Relaxed surfaces of Ag21Cd12Cs4 (P-3)

Miller indices refer to the conventional cell with roughly a = 5.1 Å, c = 45.2 Å. A slab's termination, or an adsorbate's site, needn't be the most stable one. Unless it was free, the lattice is the bulk crystal's, which may come from another functional.

A (0001) slab (21 Ag, 12 Cd and 4 Cs atoms, net moment 0.5 μB), relaxed in r2SCAN+rVV10 with the first 32 atoms held:
37
Lattice="5.0708 0 0 -2.5354 4.3914 0 0 0 56.5765" pbc="T T F"
Cs 2.535 1.464 12.829
Cs 0 0 17.56
Cd 1.704 0 20.993
Cd -0.852 1.476 20.993
Cd 1.683 2.916 20.993
Ag 3.386 0 23.475
Ag 0.843 1.459 23.475
Ag -1.693 2.932 23.475
Ag 0 0 25.869
Cd 2.535 1.464 25.866
Cd 0 2.928 25.866
Ag 1.686 0 28.257
Ag -0.843 1.46 28.257
Ag 1.693 2.932 28.257
Ag 3.385 0 30.58
Ag 0.843 1.46 30.58
Ag -1.693 2.931 30.58
Ag 0 0 32.974
Cd 2.535 1.464 32.974
Cd 0 2.928 32.973
Ag 1.686 0 35.367
Ag -0.843 1.46 35.367
Ag 1.692 2.932 35.367
Ag 3.385 0 37.69
Ag 0.843 1.46 37.69
Ag -1.693 2.932 37.69
Ag 0 0 40.078
Cd 2.535 1.464 40.081
Cd 0 2.928 40.081
Ag 1.685 0 42.472
Ag -0.843 1.459 42.472
Ag 1.693 2.932 42.472
Cs 0 2.928 8.308
Cd 3.365 0 44.945
Cd 0.853 1.477 44.945
Cd -1.683 2.914 44.945
Cs 0 0 48.355

A (0001) slab (21 Ag, 12 Cd and 4 Cs atoms, net moment 0.3 μB), relaxed in r2SCAN+rVV10 with the first 35 atoms held:
37
Lattice="5.0708 0 0 -2.5354 4.3914 0 0 0 56.6691" pbc="T T F"
Cs 0 0 12.922
Cd 1.704 0 16.354
Cd -0.852 1.476 16.354
Cd 1.683 2.916 16.354
Ag 3.386 0 18.836
Ag 0.843 1.459 18.836
Ag -1.693 2.932 18.836
Ag 0 0 21.23
Cd 2.535 1.464 21.227
Cd 0 2.928 21.227
Ag 1.686 0 23.618
Ag -0.843 1.46 23.618
Ag 1.693 2.932 23.618
Ag 3.385 0 25.941
Ag 0.843 1.46 25.941
Ag -1.693 2.931 25.941
Ag 0 0 28.335
Cd 2.535 1.464 28.335
Cd 0 2.928 28.334
Ag 1.686 0 30.728
Ag -0.843 1.46 30.728
Ag 1.692 2.932 30.728
Ag 3.385 0 33.051
Ag 0.843 1.46 33.051
Ag -1.693 2.932 33.051
Ag 0 0 35.439
Cd 2.535 1.464 35.442
Cd 0 2.928 35.442
Ag 1.685 0 37.833
Ag -0.843 1.459 37.833
Ag 1.693 2.932 37.833
Cd 3.367 0 40.315
Cd 0.852 1.476 40.315
Cd -1.683 2.916 40.315
Cs 0 0 43.748
Cs 2.535 1.464 8.281
Cs 0 2.928 48.388

A (10-11) slab (63 Ag, 36 Cd and 12 Cs atoms, net moment 0.8 μB), relaxed in r2SCAN+rVV10 with the first 47 atoms held:
111
Lattice="5.0708 0 0 2.5354 45.1421 0 0 0 30.3897" pbc="T T F"
Ag 4.228 1.385 12.51
Cd 4.219 32.081 12.561
Ag 0.843 3.698 12.736
Ag 5.913 34.549 12.818
Cd 2.535 6.077 12.973
Cd 2.535 36.929 13.047
Ag 4.228 8.457 13.201
Ag 4.228 39.308 13.283
Cd 0.852 10.925 13.459
Ag 5.914 41.621 13.509
Cs 5.071 28.521 13.695
Cd 2.535 44.003 13.738
Ag 1.693 1.242 13.975
Cd 6.775 31.937 14.029
Ag 3.378 3.555 14.201
Cs 2.535 19.052 14.241
Ag 3.386 34.407 14.271
Cd 5.071 5.935 14.429
Ag 5.071 36.789 14.504
Ag 1.693 8.314 14.666
Ag 6.756 39.166 14.736
Cd 3.387 10.785 14.891
Ag 3.385 41.479 14.962
Ag 5.071 43.861 15.195
Ag 4.221 1.1 15.428
Cd 4.219 31.794 15.498
Ag 0.85 3.413 15.654
Ag 5.913 34.265 15.723
Ag 2.535 5.79 15.886
Cd 2.535 36.644 15.96
Ag 4.221 8.172 16.119
Cs 5.071 23.527 16.149
Ag 4.228 39.024 16.189
Cd 0.831 10.642 16.36
Ag 5.914 41.337 16.415
Cs 2.535 14.058 16.694
Cd 2.535 43.718 16.652
Ag 1.692 0.958 16.881
Cd 6.754 31.654 16.931
Ag 3.378 3.271 17.107
Ag 3.378 34.122 17.189
Cd 5.071 5.65 17.343
Cd 5.071 36.502 17.417
Ag 1.693 8.03 17.571
Ag 6.763 38.881 17.654
Cd 3.388 10.498 17.829
Ag 3.378 41.194 17.88
Cd 6.796 33.093 8.115
Ag 3.522 35.172 8.579
Cd 5.146 37.517 8.595
Cs 1.917 29.37 8.812
Ag 6.811 39.806 9.036
Ag 3.418 42.105 9.258
Cd 5.082 44.458 9.259
Cs 4.967 19.308 9.511
Cd 4.274 32.516 9.483
Ag 4.208 1.635 9.693
Ag 0.814 3.935 9.921
Cd 2.475 6.268 9.935
Ag 5.982 35.037 9.936
Ag 2.596 37.333 10.067
Ag 4.271 39.656 10.335
Ag 4.105 8.57 10.36
Cd 0.803 10.727 10.354
Ag 5.945 41.984 10.566
Ag 2.544 44.317 10.742
Ag 1.683 1.495 11.002
Cd 6.762 32.304 11.122
Ag 3.353 3.833 11.234
Cs 2.528 24.069 11.156
Ag 5.027 6.161 11.419
Ag 3.402 34.72 11.4
Cd 5.074 37.137 11.616
Ag 1.641 8.454 11.725
Cs 5.614 14.272 11.681
Cd 3.332 10.988 11.799
Ag 6.785 39.472 11.855
Ag 3.39 41.793 12.084
Cd 5.075 44.16 12.29
Cd 5.066 43.561 18.099
Ag 4.216 0.786 18.306
Ag 0.822 3.107 18.535
Cd 4.274 31.591 18.591
Cs 1.992 28.307 18.709
Ag 5.965 34.125 18.664
Cd 2.532 5.442 18.774
Ag 4.204 7.859 18.99
Ag 2.579 36.418 18.97
Cs 5.078 18.51 19.234
Ag 4.253 38.746 19.156
Cd 0.844 10.275 19.267
Ag 5.924 41.084 19.388
Ag 2.527 43.404 19.648
Ag 1.662 0.595 19.824
Cd 6.803 31.852 20.036
Ag 3.502 34.009 20.029
Ag 3.335 2.923 20.055
Ag 5.01 5.246 20.323
Ag 1.624 7.542 20.453
Cd 5.131 36.311 20.455
Ag 6.793 38.644 20.469
Ag 3.398 40.944 20.697
Cd 3.333 10.063 20.906
Cs 2.639 23.271 20.879
Ag 4.188 0.474 21.131
Cd 5.059 43.263 21.131
Ag 0.795 2.773 21.354
Cs 5.689 13.209 21.578
Cd 2.46 5.062 21.795
Ag 4.085 7.407 21.811
Cd 0.81 9.486 22.274

A (01-11) slab (63 Ag, 36 Cd and 12 Cs atoms, net moment 0.6 μB), relaxed in r2SCAN+rVV10 with the first 47 atoms held:
111
Lattice="5.0708 0 0 -2.5354 45.1421 0 0 0 30.3898" pbc="T T F"
Ag 0.843 43.33 12.51
Cd 0.852 12.634 12.561
Ag -0.843 41.017 12.736
Ag 4.228 10.166 12.818
Cd 2.535 7.786 13.047
Cd 2.535 38.638 12.973
Ag 0.843 36.258 13.201
Ag 0.843 5.407 13.283
Ag 4.228 3.094 13.509
Cd -0.852 33.79 13.459
Cd 2.535 0.712 13.738
Cs 0 16.194 13.696
Cd 3.367 12.778 14.03
Ag -1.692 43.473 13.975
Ag 1.693 41.16 14.201
Ag 1.685 10.307 14.271
Cd 0 38.781 14.429
Ag 0 7.925 14.504
Ag 3.385 5.549 14.736
Cs 2.535 21.046 14.692
Ag -1.693 36.401 14.666
Cd 1.683 33.93 14.891
Ag 1.686 3.236 14.962
Ag 0 0.854 15.195
Ag 0.85 43.615 15.428
Cd 0.852 12.921 15.498
Ag 4.228 10.449 15.723
Cs 0 25.805 15.698
Ag -0.85 41.302 15.654
Ag 2.535 38.925 15.886
Cd 2.535 8.07 15.96
Ag 0.85 36.543 16.119
Ag 0.843 5.691 16.189
Ag 4.228 3.378 16.415
Cd -0.831 34.073 16.36
Cd 2.535 0.997 16.652
Cs 2.535 30.657 16.694
Cd 3.387 13.061 16.931
Ag -1.693 43.757 16.881
Ag 1.693 41.444 17.107
Ag 1.693 10.593 17.189
Cd 0 39.065 17.343
Cd 0 8.213 17.417
Ag -1.693 36.685 17.571
Ag 3.378 5.834 17.654
Cd 1.683 34.217 17.829
Ag 1.693 3.521 17.88
Cd 3.341 11.589 8.11
Cd -0.083 7.184 8.593
Ag 1.54 9.523 8.578
Cs 2.981 15.296 8.685
Ag 3.325 4.898 9.035
Cd 5.056 0.251 9.258
Ag 1.648 2.602 9.258
Cd 0.782 12.164 9.494
Ag 0.861 43.076 9.692
Ag 4.152 9.662 9.943
Cs 0.132 20.232 9.925
Cd 2.593 38.444 9.935
Ag -0.815 40.777 9.921
Ag 2.47 7.369 10.068
Ag 0.795 5.05 10.336
Cd -0.794 33.974 10.366
Ag 0.963 36.142 10.36
Ag 4.193 2.724 10.567
Ag 2.525 0.393 10.742
Cs 2.489 25.178 11.009
Ag -1.684 43.217 11.001
Cd 3.375 12.42 11.116
Ag 1.716 40.879 11.235
Ag 1.668 9.989 11.402
Ag 0.042 38.552 11.42
Cd -0.004 7.571 11.617
Ag -1.642 36.259 11.723
Cs -0.441 30.431 11.754
Cd 1.747 33.73 11.8
Ag 3.355 5.239 11.855
Ag 1.679 2.919 12.084
Cd -0.005 0.553 12.291
Cd 0.005 1.156 18.099
Ag 0.856 43.932 18.306
Ag -0.819 41.612 18.535
Cd 0.788 13.121 18.589
Cs 2.976 16.42 18.635
Ag 4.177 10.592 18.667
Cd 2.54 39.28 18.773
Ag 2.493 8.299 18.97
Ag 0.868 36.862 18.988
Ag 0.819 5.972 19.155
Cd -0.839 34.431 19.274
Ag 4.219 3.634 19.389
Cs 0.047 21.673 19.381
Ag 2.546 1.316 19.648
Ag -1.658 44.127 19.823
Ag 1.572 10.709 20.03
Cd 3.329 12.877 20.024
Ag 1.74 41.801 20.054
Ag 0.065 39.482 20.321
Ag -1.617 37.189 20.447
Ag 3.351 6.074 20.469
Cd -0.058 8.406 20.455
Cs 2.403 26.618 20.465
Ag 1.675 3.775 20.697
Cd 1.753 34.687 20.896
Cd 0.015 1.457 21.132
Ag 0.887 44.249 21.132
Ag -0.79 41.953 21.355
Cs -0.446 31.555 21.705
Ag 0.995 37.328 21.812
Cd 2.618 39.667 21.797
Cd -0.805 35.262 22.28

A (10-10) slab (63 Ag, 36 Cd and 12 Cs atoms, net moment 1.5 μB), relaxed in r2SCAN+rVV10 with the first 37 atoms held:
111
Lattice="5.0708 0 0 0 44.928 0 0 0 28.1146" pbc="T T F"
Cd 2.535 0 12.593
Ag 4.228 2.393 12.597
Ag 0.843 4.717 12.598
Cd 2.535 7.107 12.593
Ag 4.228 9.498 12.598
Cd 0.852 11.98 12.581
Cs 2.535 24.784 12.593
Cd 4.219 32.948 12.581
Ag 0.843 35.43 12.598
Cd 2.535 37.821 12.593
Ag 4.228 40.212 12.598
Ag 0.843 42.535 12.597
Ag 0 0 14.057
Ag 1.686 2.393 14.057
Ag 3.385 4.717 14.057
Ag 0 7.105 14.057
Ag 1.685 9.498 14.057
Cd 3.367 11.98 14.057
Cs 0 15.413 14.057
Cs 0 29.515 14.057
Cd 1.704 32.948 14.057
Ag 3.386 35.43 14.057
Ag 0 37.823 14.057
Ag 1.686 40.212 14.057
Ag 3.385 42.535 14.057
Cd 2.535 0 15.521
Ag 4.228 2.393 15.517
Ag 0.843 4.717 15.517
Cd 2.535 7.107 15.521
Ag 4.228 9.498 15.517
Cd 0.852 11.98 15.533
Cs 2.535 20.145 15.521
Cd 4.219 32.948 15.533
Ag 0.843 35.43 15.517
Cd 2.535 37.821 15.521
Ag 4.228 40.212 15.517
Ag 0.843 42.535 15.517
Cs 4.721 24.753 7.89
Cd 4.994 6.959 8.102
Cd 3.348 11.395 8.052
Cd 1.73 33.493 8.076
Cd 0.069 37.955 8.104
Cd 5.068 44.923 8.091
Ag 1.657 2.335 8.317
Ag 3.333 4.641 8.319
Ag 1.548 9.289 8.315
Ag 3.513 35.622 8.317
Ag 1.732 40.275 8.32
Ag 3.408 42.582 8.318
Cs 3.063 15.031 9.044
Cs 2.02 29.823 9.129
Cd 0.792 11.832 9.483
Cd 4.279 33.081 9.489
Ag 4.202 2.328 9.631
Ag 0.802 4.664 9.628
Ag 2.475 6.998 9.589
Ag 2.591 37.918 9.589
Ag 4.263 40.255 9.629
Ag 0.864 42.591 9.63
Ag 2.533 44.923 9.586
Ag 4.159 9.292 9.684
Ag 0.906 35.622 9.68
Cs 0.343 20.037 10.601
Cd 5.07 -0.002 11.139
Cd 5.068 7.04 11.149
Cd 3.377 11.905 11.125
Cd 1.693 33.011 11.131
Cd 0.002 37.88 11.149
Ag 1.684 2.367 11.163
Ag 3.359 4.696 11.159
Ag 1.67 9.465 11.17
Ag 3.397 35.457 11.171
Ag 1.71 40.228 11.16
Ag 3.384 42.557 11.163
Ag 1.674 9.471 16.943
Ag 3.401 35.463 16.944
Cd 0.001 0.002 16.975
Ag 1.687 2.371 16.952
Ag 3.361 4.701 16.955
Cd 5.069 7.048 16.966
Cd 3.378 11.917 16.983
Cd 1.693 33.023 16.989
Cd 0.003 37.888 16.965
Ag 1.712 40.232 16.955
Ag 3.387 42.561 16.952
Cs 4.727 24.891 17.514
Ag 4.164 9.306 18.434
Ag 0.912 35.636 18.43
Ag 2.537 0.005 18.529
Ag 4.207 2.337 18.484
Ag 0.808 4.673 18.486
Ag 2.48 7.01 18.526
Ag 2.596 37.93 18.526
Ag 4.269 40.264 18.486
Ag 0.869 42.6 18.484
Cd 0.791 11.847 18.626
Cd 4.278 33.096 18.632
Cs 3.051 15.105 18.986
Cs 2.008 29.897 19.07
Ag 1.663 2.346 19.797
Ag 3.339 4.653 19.794
Ag 1.557 9.306 19.798
Ag 3.523 35.639 19.8
Ag 1.738 40.287 19.795
Ag 3.414 42.593 19.797
Cd 0.003 0.005 20.023
Cd 5.001 6.973 20.01
Cd 3.341 11.435 20.038
Cd 0.076 37.969 20.012
Cd 1.723 33.533 20.062
Cs 0.35 20.175 20.225

A (01-12) slab (63 Ag, 36 Cd and 12 Cs atoms, net moment 0.5 μB), relaxed in r2SCAN+rVV10 with the first 69 atoms held:
111
Lattice="5.0708 0 0 0 45.7784 0 0 0 32.4935" pbc="T T F"
Ag 0.85 44.272 12.396
Ag 3.378 5.751 12.465
Cd 0.852 13.159 12.5
Cd 1.683 34.58 12.787
Ag 4.221 41.992 12.842
Ag 1.692 3.471 12.911
Ag 4.228 10.727 12.992
Cs 0 16.812 13.29
Ag 2.535 39.648 13.3
Cd 0 1.123 13.374
Cd 2.535 8.38 13.447
Cs 2.535 21.736 13.819
Ag 0.85 37.299 13.759
Ag 3.378 44.552 13.829
Ag 0.843 6.034 13.909
Cd 3.367 13.443 13.948
Cd 4.24 34.863 14.235
Ag 1.693 42.272 14.274
Ag 4.228 3.754 14.355
Ag 1.685 11.007 14.425
Cs 0 26.57 14.365
Cd 0 39.926 14.737
Cd 2.535 1.404 14.81
Ag 0 8.658 14.884
Cs 2.535 31.494 14.894
Ag 3.378 37.579 15.192
Ag 3.385 6.314 15.342
Ag 0.843 44.835 15.273
Cd 0.852 13.726 15.397
Cd 1.683 35.147 15.684
Ag 4.228 42.555 15.719
Ag 1.686 4.034 15.788
Ag 4.228 11.287 15.857
Ag 0 1.685 16.247
Cd 2.535 40.207 16.174
Cd 2.535 8.941 16.32
Ag 0.843 37.862 16.637
Ag 3.385 45.115 16.706
Ag 0.843 6.594 16.775
Cd 3.387 14.002 16.81
Cd 4.219 35.423 17.097
Ag 4.228 4.314 17.22
Ag 1.686 42.835 17.152
Ag 1.693 11.569 17.302
Cs 2.535 17.654 17.6
Ag 0 40.491 17.61
Cd 2.535 1.966 17.683
Cd 0 9.222 17.756
Cs 0 22.579 18.128
Ag 3.386 38.142 18.069
Ag 0.843 45.395 18.139
Ag 3.378 6.876 18.219
Cd 0.831 14.285 18.258
Cd 1.704 35.706 18.545
Ag 4.228 43.115 18.584
Ag 1.693 4.596 18.665
Ag 4.221 11.849 18.734
Cs 2.535 27.412 18.675
Cd 2.535 40.769 19.047
Cd 0 2.247 19.12
Ag 2.535 9.5 19.193
Cs 0 32.337 19.204
Ag 0.843 38.422 19.501
Ag 3.378 45.677 19.583
Ag 0.85 7.156 19.652
Cd 3.388 14.568 19.707
Cd 4.219 35.989 19.994
Ag 1.693 43.397 20.029
Ag 4.221 4.876 20.097
Cd 3.35 11.706 8.15
Cs 3.156 15.455 8.521
Ag 1.542 9.702 8.826
Cd 4.985 7.37 9.063
Cd 0.798 12.435 9.469
Ag 3.327 5.121 9.707
Ag 1.649 2.843 10.154
Ag 4.154 9.966 10.168
Cd 5.059 0.48 10.413
Ag 2.471 7.692 10.505
Ag 0.802 5.402 10.979
Cd 3.38 12.781 11.086
Ag 3.377 43.996 11.068
Ag 4.198 3.103 11.445
Ag 1.682 41.698 11.538
Ag 1.664 10.42 11.593
Cd 5.067 39.339 11.821
Ag 2.525 0.79 11.856
Cd 0.003 8.039 12.037
Ag 3.376 37.027 12.458
Ag 1.694 12.122 20.035
Cd 5.067 41.113 20.455
Ag 2.546 2.582 20.637
Cd 0.004 9.81 20.673
Ag 3.404 38.731 20.897
Ag 0.874 0.27 21.048
Ag 3.389 7.451 20.955
Ag 1.695 5.154 21.426
Cd 1.694 36.351 21.415
Ag 4.272 43.752 21.514
Ag 2.603 41.466 21.987
Cd 0.013 2.892 22.081
Ag 3.424 0.532 22.34
Ag 0.921 39.194 22.318
Cs 2.416 23.906 22.7
Ag 1.747 44.034 22.787
Cd 4.282 36.746 23.007
Cs 4.876 28.717 23.328
Cd 0.09 41.788 23.431
Ag 3.534 39.462 23.666
Cs 2.044 33.721 24.097
Cd 1.724 37.465 24.339

A (10-12) slab (63 Ag, 36 Cd and 12 Cs atoms, net moment 1.3 μB), relaxed in r2SCAN+rVV10 with the first 69 atoms held:
111
Lattice="5.0708 0 0 0 45.7784 0 0 0 32.4934" pbc="T T F"
Ag 4.221 45.6 12.396
Cd 4.219 30.934 12.5
Ag 1.693 38.342 12.465
Ag 0.85 2.101 12.842
Cd 3.387 9.513 12.787
Cs 2.535 17.804 12.928
Ag 3.378 40.622 12.911
Ag 0.843 33.367 12.992
Ag 2.535 4.445 13.3
Cs 0 27.282 13.29
Cd 2.535 35.714 13.447
Cd 0 42.97 13.373
Ag 4.221 6.794 13.759
Ag 1.692 45.32 13.829
Cd 1.704 30.651 13.948
Ag 4.228 38.06 13.909
Cd 0.831 9.23 14.235
Ag 3.378 1.821 14.274
Ag 3.386 33.087 14.424
Ag 0.843 40.34 14.355
Cd 0 4.167 14.737
Cd 2.535 42.689 14.81
Cs 2.535 12.599 14.894
Ag 0 35.436 14.884
Ag 1.693 6.514 15.191
Cs 0 22.076 15.255
Ag 1.686 37.779 15.342
Ag 4.228 45.037 15.273
Cd 4.219 30.368 15.397
Ag 0.843 1.539 15.719
Cd 3.388 8.947 15.684
Ag 3.385 40.06 15.788
Ag 0.843 32.807 15.857
Cd 2.535 3.886 16.174
Ag 0 42.408 16.247
Cd 2.535 35.152 16.32
Ag 4.228 6.232 16.637
Ag 1.686 44.757 16.706
Cd 1.683 30.092 16.81
Ag 4.228 37.499 16.774
Cd 0.852 8.671 17.097
Ag 3.385 1.259 17.152
Cs 0 16.962 17.238
Ag 0.843 39.78 17.22
Ag 3.378 32.524 17.302
Ag 0 3.603 17.61
Cs 2.535 26.439 17.599
Cd 2.535 42.127 17.683
Cd 0 34.871 17.756
Ag 1.685 5.952 18.069
Ag 4.228 44.477 18.139
Ag 1.693 37.217 18.219
Cd 4.24 29.808 18.258
Cd 3.367 8.387 18.545
Ag 0.843 0.979 18.584
Ag 0.85 32.244 18.734
Ag 3.378 39.497 18.665
Cd 2.535 3.324 19.047
Cd 0 41.847 19.12
Cs 0 11.757 19.204
Ag 2.535 34.593 19.193
Ag 4.228 5.672 19.501
Cs 2.535 21.234 19.565
Ag 1.693 44.195 19.583
Cd 1.683 29.525 19.707
Ag 4.221 36.937 19.652
Ag 3.378 0.696 20.029
Cd 0.852 8.104 19.994
Ag 0.85 39.217 20.097
Cd 1.722 32.369 8.163
Cs 1.892 28.594 8.512
Ag 3.523 34.387 8.826
Cd 0.082 36.72 9.063
Cd 4.27 31.657 9.477
Ag 1.742 38.97 9.707
Ag 0.914 34.125 10.166
Ag 3.42 41.249 10.153
Cd 0.011 43.612 10.413
Cs 2.657 23.138 10.527
Ag 2.598 36.4 10.504
Ag 4.268 38.69 10.979
Ag 1.694 0.097 11.068
Cd 1.69 31.301 11.085
Ag 0.872 40.989 11.444
Ag 3.389 2.395 11.538
Ag 3.403 33.672 11.594
Cd 0.004 4.755 11.82
Ag 2.545 43.302 11.856
Cd 5.068 36.053 12.036
Ag 1.694 7.067 12.458
Ag 3.376 31.972 20.035
Cd 0.003 2.985 20.457
Ag 2.525 41.514 20.638
Cd 5.067 34.283 20.673
Ag 1.667 5.366 20.899
Ag 1.682 36.643 20.955
Ag 4.199 43.828 21.049
Cd 3.38 7.738 21.408
Ag 3.377 38.941 21.425
Ag 0.803 0.349 21.514
Ag 2.473 2.638 21.989
Cs 2.414 15.901 21.966
Cd 5.06 41.205 22.081
Ag 4.157 4.913 22.327
Ag 1.65 43.568 22.34
Ag 3.329 0.068 22.787
Cd 0.801 7.381 23.017
Cd 4.989 2.319 23.43
Ag 1.547 4.651 23.667
Cs 3.179 10.445 23.981
Cd 3.349 6.669 24.331

A (01-12) slab (63 Ag, 36 Cd and 12 Cs atoms, net moment 0.2 μB), relaxed in r2SCAN+rVV10 with the first 69 atoms held:
111
Lattice="5.0708 0 0 0 45.7784 0 0 0 32.4935" pbc="T T F"
Ag 0.85 44.272 12.396
Ag 3.378 5.751 12.465
Cd 0.852 13.159 12.5
Cd 1.683 34.58 12.787
Ag 4.221 41.992 12.842
Ag 1.692 3.471 12.911
Ag 4.228 10.727 12.992
Cs 0 16.812 13.29
Ag 2.535 39.648 13.3
Cd 0 1.123 13.374
Cd 2.535 8.38 13.447
Cs 2.535 21.736 13.819
Ag 0.85 37.299 13.759
Ag 3.378 44.552 13.829
Ag 0.843 6.034 13.909
Cd 3.367 13.443 13.948
Cd 4.24 34.863 14.235
Ag 1.693 42.272 14.274
Ag 4.228 3.754 14.355
Ag 1.685 11.007 14.425
Cs 0 26.57 14.365
Cd 0 39.926 14.737
Cd 2.535 1.404 14.81
Ag 0 8.658 14.884
Cs 2.535 31.494 14.894
Ag 3.378 37.579 15.192
Ag 3.385 6.314 15.342
Ag 0.843 44.835 15.273
Cd 0.852 13.726 15.397
Cd 1.683 35.147 15.684
Ag 4.228 42.555 15.719
Ag 1.686 4.034 15.788
Ag 4.228 11.287 15.857
Ag 0 1.685 16.247
Cd 2.535 40.207 16.174
Cd 2.535 8.941 16.32
Ag 0.843 37.862 16.637
Ag 3.385 45.115 16.706
Ag 0.843 6.594 16.775
Cd 3.387 14.002 16.81
Cd 4.219 35.423 17.097
Ag 4.228 4.314 17.22
Ag 1.686 42.835 17.152
Ag 1.693 11.569 17.302
Cs 2.535 17.654 17.6
Ag 0 40.491 17.61
Cd 2.535 1.966 17.683
Cd 0 9.222 17.756
Cs 0 22.579 18.128
Ag 3.386 38.142 18.069
Ag 0.843 45.395 18.139
Ag 3.378 6.876 18.219
Cd 0.831 14.285 18.258
Cd 1.704 35.706 18.545
Ag 4.228 43.115 18.584
Ag 1.693 4.596 18.665
Ag 4.221 11.849 18.734
Cs 2.535 27.412 18.675
Cd 2.535 40.769 19.047
Cd 0 2.247 19.12
Ag 2.535 9.5 19.193
Cs 0 32.337 19.204
Ag 0.843 38.422 19.501
Ag 3.378 45.677 19.583
Ag 0.85 7.156 19.652
Cd 3.388 14.568 19.707
Cd 4.219 35.989 19.994
Ag 1.693 43.397 20.029
Ag 4.221 4.876 20.097
Cd 3.355 11.699 8.144
Cs 3.175 15.434 8.481
Ag 1.541 9.703 8.826
Cd 4.986 7.372 9.064
Cd 0.802 12.437 9.467
Ag 3.327 5.123 9.707
Cs 2.509 24.845 9.755
Ag 1.65 2.844 10.154
Ag 4.154 9.969 10.17
Cd 5.06 0.482 10.414
Ag 2.471 7.694 10.506
Ag 0.802 5.404 10.979
Cd 3.381 12.788 11.084
Ag 3.376 43.996 11.068
Ag 4.199 3.104 11.445
Ag 1.682 41.698 11.538
Ag 1.666 10.424 11.593
Cd 5.067 39.339 11.821
Ag 2.526 0.791 11.856
Cd 0.003 8.04 12.037
Ag 3.376 37.027 12.458
Ag 1.694 12.122 20.035
Cd 5.068 41.108 20.457
Ag 2.545 2.579 20.637
Cd 0.004 9.81 20.673
Ag 3.405 38.725 20.901
Ag 0.872 0.266 21.049
Ag 3.389 7.45 20.955
Ag 1.694 5.152 21.425
Cd 1.689 36.361 21.409
Ag 4.268 43.745 21.514
Ag 2.599 41.454 21.988
Cd 0.011 2.889 22.08
Ag 3.421 0.526 22.34
Ag 0.917 39.18 22.324
Cs 2.562 24.303 22.739
Ag 1.743 44.025 22.786
Cd 4.269 36.712 23.026
Cd 0.085 41.776 23.43
Ag 3.53 39.445 23.667
Cs 1.896 33.714 24.012
Cd 1.715 37.45 24.35

A (01-13) slab (63 Ag, 36 Cd and 12 Cs atoms, net moment 0.5 μB), relaxed in r2SCAN+rVV10 with the first 43 atoms held:
111
Lattice="5.0708 0 0 -2.5354 46.8197 0 0 0 29.1542" pbc="T T F"
Cd -0.831 32.852 12.288
Cd 0 37.94 12.322
Ag 0.843 42.877 12.404
Ag 4.221 1.061 12.458
Cd 0 5.996 12.536
Cd 0.852 11.081 12.558
Cs 0 14.79 13.009
Ag -1.693 35.645 12.991
Cs 2.535 19.742 13.082
Ag -0.843 40.647 13.058
Ag 0 45.584 13.131
Ag 3.378 3.701 13.205
Cs 0 24.606 13.181
Ag 4.228 8.704 13.272
Cs 2.535 29.558 13.254
Cd 1.683 33.268 13.705
Cd 2.535 38.352 13.727
Ag -1.686 43.288 13.805
Ag 1.692 1.472 13.859
Cd 2.535 6.408 13.941
Cd 3.367 11.496 13.975
Ag 0.843 36.059 14.404
Ag 1.686 41.058 14.459
Cd 2.535 45.996 14.536
Ag 0.843 4.115 14.618
Ag 1.685 9.114 14.673
Cd -0.852 33.673 15.086
Ag 0 38.766 15.131
Ag 0.843 43.698 15.206
Ag 4.228 1.886 15.271
Ag 0 6.818 15.346
Cd 0.852 11.911 15.391
Ag -1.685 36.47 15.804
Ag -0.843 41.469 15.859
Cd 0 46.408 15.941
Ag 3.385 4.526 16.018
Ag 4.228 9.525 16.073
Cd 1.704 34.088 16.502
Cd 2.535 39.176 16.536
Ag -1.692 44.112 16.618
Ag 1.686 2.296 16.672
Cd 2.535 7.232 16.75
Cd 3.387 12.316 16.772
Cs 2.806 36.757 6.693
Cs 3.009 13.06 8.317
Cd 3.343 9.321 8.355
Ag -1.752 41.713 8.406
Cs 0.2 18.126 8.507
Cs 2.662 23.089 8.672
Ag 0.824 34.595 8.926
Ag 1.668 39.515 8.966
Ag 2.46 44.33 9.013
Ag 0.828 2.481 9.198
Ag 1.589 7.34 9.209
Cd -0.9 32.452 9.285
Cd 0.08 37.216 9.415
Cd -0.109 5.105 9.572
Cd 0.793 10.091 9.608
Ag 0.783 42.125 9.584
Ag 4.257 0.221 9.708
Ag -1.721 35.039 10.138
Cd -0.073 44.838 10.053
Ag -0.84 39.813 10.226
Ag 3.369 2.864 10.383
Ag 4.178 7.729 10.494
Cd 1.682 32.555 10.72
Ag 2.56 37.597 10.882
Ag 1.728 0.609 11.054
Ag 2.5 5.492 11.084
Ag -1.666 42.497 11.059
Cd 3.381 10.608 11.183
Ag 0.854 35.295 11.657
Ag 1.687 40.265 11.693
Cd 2.521 45.173 11.741
Ag 0.849 3.296 11.849
Ag 1.687 8.294 11.906
Ag 0.832 36.878 17.172
Ag 1.701 41.882 17.239
Ag 0.011 0.004 17.33
Ag 0.839 4.898 17.391
Ag 1.674 9.906 17.435
Cs 0.271 21.295 17.601
Cs 2.935 26.368 17.702
Cs 2.986 15.922 17.873
Cd -0.852 34.528 17.907
Cd 0.015 39.627 17.923
Ag 4.197 2.658 18.017
Ag 0.839 44.546 18.036
Cd 0.003 7.564 18.128
Cd 0.799 12.643 18.402
Ag -1.689 37.413 18.593
Ag -0.841 42.343 18.708
Ag 3.349 5.329 18.824
Cd 2.604 0.346 18.89
Ag 4.171 10.155 18.912
Cs 1.069 31.391 19.001
Cd 1.72 35.16 19.43
Ag 2.622 40.056 19.448
Ag -1.717 44.973 19.354
Ag 1.715 3.06 19.481
Ag 2.538 7.918 19.689
Cd 3.355 12.662 19.835
Ag 0.898 37.859 19.967
Ag 1.732 42.709 19.957
Cd 0.094 0.816 20.235
Ag 0.843 5.679 20.162
Ag 1.606 10.516 20.206
Ag 4.256 3.445 20.673
Cd -0.799 35.715 20.672
Cd 0.087 40.528 20.767
Cd -0.013 8.312 20.99
